Relaxed structures: P-3m1 SnS2(0001) on Pa-3 MgSe2(110)

10 cells of SnS2(0001) on 2 of MgSe2(110), with [1-100] along [001]; the film is strained by +1.5% and −0.5% in the plane and −0.1% along its normal. The learned potential PET-MAD placed the film on the substrate, for up to three pairs of terminations. DFT then relaxed up to 6 Å on each side of the interface, with the rest of the substrate held and the rest of the film rigid, and the same atoms of each slab alone.

The interface (32 Mg, 80 S, 64 Se and 40 Sn atoms), relaxed in r2SCAN+rVV10:
216
Lattice="6.4411 0 0 0 18.2182 0 0 0 56" pbc="T T F"
Se 5.458 2.262 7.559
Se 5.458 11.371 7.559
Se 5.722 5.902 8.497
Se 5.722 15.011 8.497
Se 0.795 7.771 8.562
Se 0.795 16.88 8.562
Mg 3.246 2.304 8.903
Mg 3.246 11.413 8.903
Mg 3.304 6.923 8.98
Mg 3.304 16.032 8.98
Se 0.571 2.331 9.383
Se 0.571 11.44 9.383
Se 3.967 0.098 9.97
Se 3.967 9.207 9.97
Mg 6.397 4.597 10.767
Mg 0.112 9.101 10.813
Mg 6.397 13.706 10.767
Mg 0.112 18.209 10.813
Se 2.466 5.49 10.936
Se 2.466 14.599 10.936
Se 3.917 3.616 11.01
Se 3.917 12.725 11.01
Se 2.553 -0.001 11.909
Se 2.553 9.108 11.909
Se 5.768 6.844 12.174
Se 5.768 15.953 12.174
Se 5.755 1.307 13.167
Mg 3.22 2.277 13.167
Se 0.686 3.248 13.167
Mg 3.22 6.832 13.167
Se 5.755 10.416 13.167
Mg 3.22 11.386 13.167
Se 0.686 12.357 13.167
Mg 3.22 15.941 13.167
Se 0.686 6.832 14.137
Se 0.686 15.941 14.137
Se 3.907 4.554 14.474
Se 3.907 13.664 14.474
Mg 0 0 15.444
Se 2.534 0.97 15.444
Mg 0 4.554 15.444
Se 3.907 8.139 15.444
Mg 0 9.109 15.444
Se 2.534 10.079 15.444
Mg 0 13.664 15.444
Se 3.907 17.248 15.444
Se 2.534 4.554 16.415
Se 2.534 13.664 16.415
Se 5.755 2.277 16.751
Se 5.755 11.386 16.751
Mg 3.22 2.277 17.722
Se 5.755 5.862 17.722
Mg 3.22 6.832 17.722
Se 0.686 7.802 17.722
Mg 3.22 11.386 17.722
Se 5.755 14.97 17.722
Mg 3.22 15.941 17.722
Se 0.686 16.911 17.722
Se 0.686 2.277 18.692
Se 0.686 11.386 18.692
Se 3.907 0 19.029
Se 3.907 9.109 19.029
Mg 0.003 4.564 19.936
Mg 0.018 0.012 19.987
Se 3.919 3.571 20.01
Se 2.573 5.531 20.043
Mg 0.011 9.11 19.987
Se 3.887 12.661 20.048
Mg 6.425 13.67 19.967
Se 2.543 14.619 20.026
Se 2.545 9.094 20.985
Se 2.554 18.215 20.979
Se 5.81 15.962 21.205
Se 5.776 6.83 21.294
Se 0.752 3.233 22.097
Se 0.646 12.339 22.245
Se 5.796 1.322 22.3
Se 5.686 10.424 22.271
Mg 3.375 15.945 22.29
Mg 3.252 2.23 22.37
Mg 3.317 6.837 22.366
Mg 3.146 11.341 22.407
Se 0.73 6.764 23.225
Se 0.762 15.837 23.163
Se 3.863 4.494 23.726
Se 3.821 13.62 23.755
Mg 0.011 4.486 24.232
Mg 0.014 9.003 24.302
Mg 6.387 13.717 24.337
Mg 0.265 18.138 24.281
Se 4.184 17.299 24.447
Se 3.919 8.137 24.645
Se 2.675 0.93 24.669
Se 2.453 10.031 24.676
Se 2.234 4.219 25.503
Se 2.235 14.143 25.495
S 0.67 0.232 27.764
S 3.955 2.089 27.788
S 0.673 3.917 27.791
S 3.987 5.759 27.802
S 0.725 7.586 27.771
S 3.973 9.41 27.878
S 0.702 11.2 27.852
S 3.99 12.971 27.901
S 0.674 14.812 27.858
S 3.917 16.616 27.854
Sn 1.787 2.077 29.209
Sn 1.807 5.751 29.227
Sn 4.992 0.26 29.26
Sn 4.983 3.913 29.3
Sn 5.024 7.555 29.286
Sn 1.81 9.377 29.279
Sn 1.799 12.992 29.323
Sn 1.786 16.654 29.281
Sn 5.027 11.19 29.395
Sn 4.989 14.821 29.369
S 2.834 0.286 30.708
S 6.108 2.075 30.704
S 2.836 3.901 30.697
S 6.127 5.726 30.72
S 2.855 7.535 30.725
S 6.094 16.682 30.748
S 6.123 9.339 30.774
S 2.839 11.181 30.799
S 6.125 13.028 30.823
S 2.841 14.836 30.78
S 0.728 0.261 33.77
S 3.948 2.083 33.77
S 0.728 3.905 33.77
S 3.948 5.726 33.77
S 0.728 7.548 33.77
S 3.948 9.37 33.77
S 0.728 11.192 33.77
S 3.948 13.014 33.77
S 0.728 14.836 33.77
S 3.948 16.657 33.77
Sn 5.017 0.262 35.229
Sn 1.796 2.084 35.229
Sn 5.017 3.905 35.229
Sn 1.796 5.727 35.229
Sn 5.017 7.549 35.229
Sn 1.796 9.371 35.229
Sn 5.017 11.193 35.229
Sn 1.796 13.015 35.229
Sn 5.017 14.836 35.229
Sn 1.796 16.658 35.229
S 2.865 0.262 36.687
S 6.085 2.083 36.687
S 2.865 3.905 36.687
S 6.085 5.727 36.687
S 2.865 7.549 36.687
S 6.085 9.371 36.687
S 2.865 11.193 36.687
S 6.085 13.014 36.687
S 2.865 14.836 36.687
S 6.085 16.658 36.687
S 0.728 0.261 39.689
S 3.948 2.083 39.689
S 0.728 3.905 39.689
S 3.948 5.726 39.689
S 0.728 7.548 39.689
S 3.948 9.37 39.689
S 0.728 11.192 39.689
S 3.948 13.014 39.689
S 0.728 14.836 39.689
S 3.948 16.657 39.689
Sn 5.017 0.262 41.148
Sn 1.796 2.084 41.148
Sn 5.017 3.905 41.148
Sn 1.796 5.727 41.148
Sn 5.017 7.549 41.148
Sn 1.796 9.371 41.148
Sn 5.017 11.193 41.148
Sn 1.796 13.015 41.148
Sn 5.017 14.836 41.148
Sn 1.796 16.658 41.148
S 2.865 0.262 42.607
S 6.085 2.083 42.607
S 2.865 3.905 42.607
S 6.085 5.727 42.607
S 2.865 7.549 42.607
S 6.085 9.371 42.607
S 2.865 11.193 42.607
S 6.085 13.014 42.607
S 2.865 14.836 42.607
S 6.085 16.658 42.607
S 0.732 0.268 45.6
S 3.953 2.09 45.6
S 0.732 3.911 45.6
S 3.953 5.733 45.6
S 0.732 7.555 45.6
S 3.953 9.377 45.6
S 0.732 11.199 45.6
S 3.953 13.02 45.6
S 0.732 14.842 45.6
S 3.953 16.664 45.6
Sn 5.026 0.269 47.058
Sn 1.805 2.091 47.058
Sn 5.026 3.912 47.058
Sn 1.805 5.734 47.058
Sn 5.026 7.556 47.058
Sn 1.805 9.378 47.058
Sn 5.026 11.2 47.058
Sn 1.805 13.021 47.058
Sn 5.026 14.843 47.058
Sn 1.805 16.665 47.058
S 2.875 0.269 48.516
S 6.096 2.091 48.516
S 2.875 3.912 48.516
S 6.096 5.734 48.516
S 2.875 7.556 48.516
S 6.096 9.378 48.516
S 2.875 11.2 48.516
S 6.096 13.021 48.516
S 2.875 14.843 48.516
S 6.096 16.665 48.516

The strained slab of P-3m1 SnS2(0001) alone (80 S and 40 Sn atoms), relaxed in r2SCAN+rVV10:
120
Lattice="6.4411 0 0 0 18.2182 0 0 0 34.56" pbc="T T F"
S 0.738 0.264 6.952
S 3.958 2.087 6.954
S 0.734 3.907 6.954
S 3.955 5.731 6.953
S 0.736 7.554 6.953
S 3.956 9.375 6.954
S 0.736 11.197 6.953
S 3.957 13.016 6.954
S 0.737 14.838 6.953
S 3.958 16.661 6.952
Sn 5.031 0.264 8.411
Sn 1.809 2.087 8.411
Sn 5.029 3.91 8.412
Sn 1.808 5.732 8.41
Sn 5.031 7.553 8.411
Sn 1.809 9.375 8.41
Sn 5.03 11.197 8.412
Sn 1.81 13.018 8.411
Sn 5.031 14.838 8.41
Sn 1.81 16.66 8.41
S 2.881 0.263 9.868
S 6.101 2.087 9.867
S 2.878 3.908 9.869
S 6.102 5.731 9.868
S 2.881 7.553 9.867
S 6.102 9.374 9.869
S 2.881 11.196 9.868
S 6.101 13.017 9.868
S 2.883 14.839 9.868
S 6.102 16.659 9.868
S 0.744 0.263 12.862
S 3.965 2.084 12.862
S 0.744 3.906 12.862
S 3.965 5.728 12.862
S 0.744 7.55 12.862
S 3.965 9.372 12.862
S 0.744 11.194 12.862
S 3.965 13.015 12.862
S 0.744 14.837 12.862
S 3.965 16.659 12.862
Sn 5.034 0.263 14.321
Sn 1.813 2.085 14.321
Sn 5.034 3.907 14.321
Sn 1.813 5.729 14.321
Sn 5.034 7.551 14.321
Sn 1.813 9.372 14.321
Sn 5.034 11.194 14.321
Sn 1.813 13.016 14.321
Sn 5.034 14.838 14.321
Sn 1.813 16.66 14.321
S 2.881 0.263 15.779
S 6.102 2.085 15.779
S 2.881 3.907 15.779
S 6.102 5.729 15.779
S 2.881 7.551 15.779
S 6.102 9.372 15.779
S 2.881 11.194 15.779
S 6.102 13.016 15.779
S 2.881 14.838 15.779
S 6.102 16.66 15.779
S 0.744 0.263 18.781
S 3.965 2.084 18.781
S 0.744 3.906 18.781
S 3.965 5.728 18.781
S 0.744 7.55 18.781
S 3.965 9.372 18.781
S 0.744 11.194 18.781
S 3.965 13.015 18.781
S 0.744 14.837 18.781
S 3.965 16.659 18.781
Sn 5.034 0.263 20.24
Sn 1.813 2.085 20.24
Sn 5.034 3.907 20.24
Sn 1.813 5.729 20.24
Sn 5.034 7.551 20.24
Sn 1.813 9.372 20.24
Sn 5.034 11.194 20.24
Sn 1.813 13.016 20.24
Sn 5.034 14.838 20.24
Sn 1.813 16.66 20.24
S 2.881 0.263 21.698
S 6.102 2.085 21.698
S 2.881 3.907 21.698
S 6.102 5.729 21.698
S 2.881 7.551 21.698
S 6.102 9.372 21.698
S 2.881 11.194 21.698
S 6.102 13.016 21.698
S 2.881 14.838 21.698
S 6.102 16.66 21.698
S 0.749 0.269 24.692
S 3.969 2.091 24.692
S 0.749 3.913 24.692
S 3.969 5.735 24.692
S 0.749 7.556 24.692
S 3.969 9.378 24.692
S 0.749 11.2 24.692
S 3.969 13.022 24.692
S 0.749 14.844 24.692
S 3.969 16.666 24.692
Sn 5.043 0.27 26.15
Sn 1.822 2.092 26.15
Sn 5.043 3.914 26.15
Sn 1.822 5.736 26.15
Sn 5.043 7.558 26.15
Sn 1.822 9.379 26.15
Sn 5.043 11.201 26.15
Sn 1.822 13.023 26.15
Sn 5.043 14.845 26.15
Sn 1.822 16.667 26.15
S 2.892 0.27 27.608
S 6.113 2.092 27.608
S 2.892 3.914 27.608
S 6.113 5.736 27.608
S 2.892 7.558 27.608
S 6.113 9.379 27.608
S 2.892 11.201 27.608
S 6.113 13.023 27.608
S 2.892 14.845 27.608
S 6.113 16.667 27.608
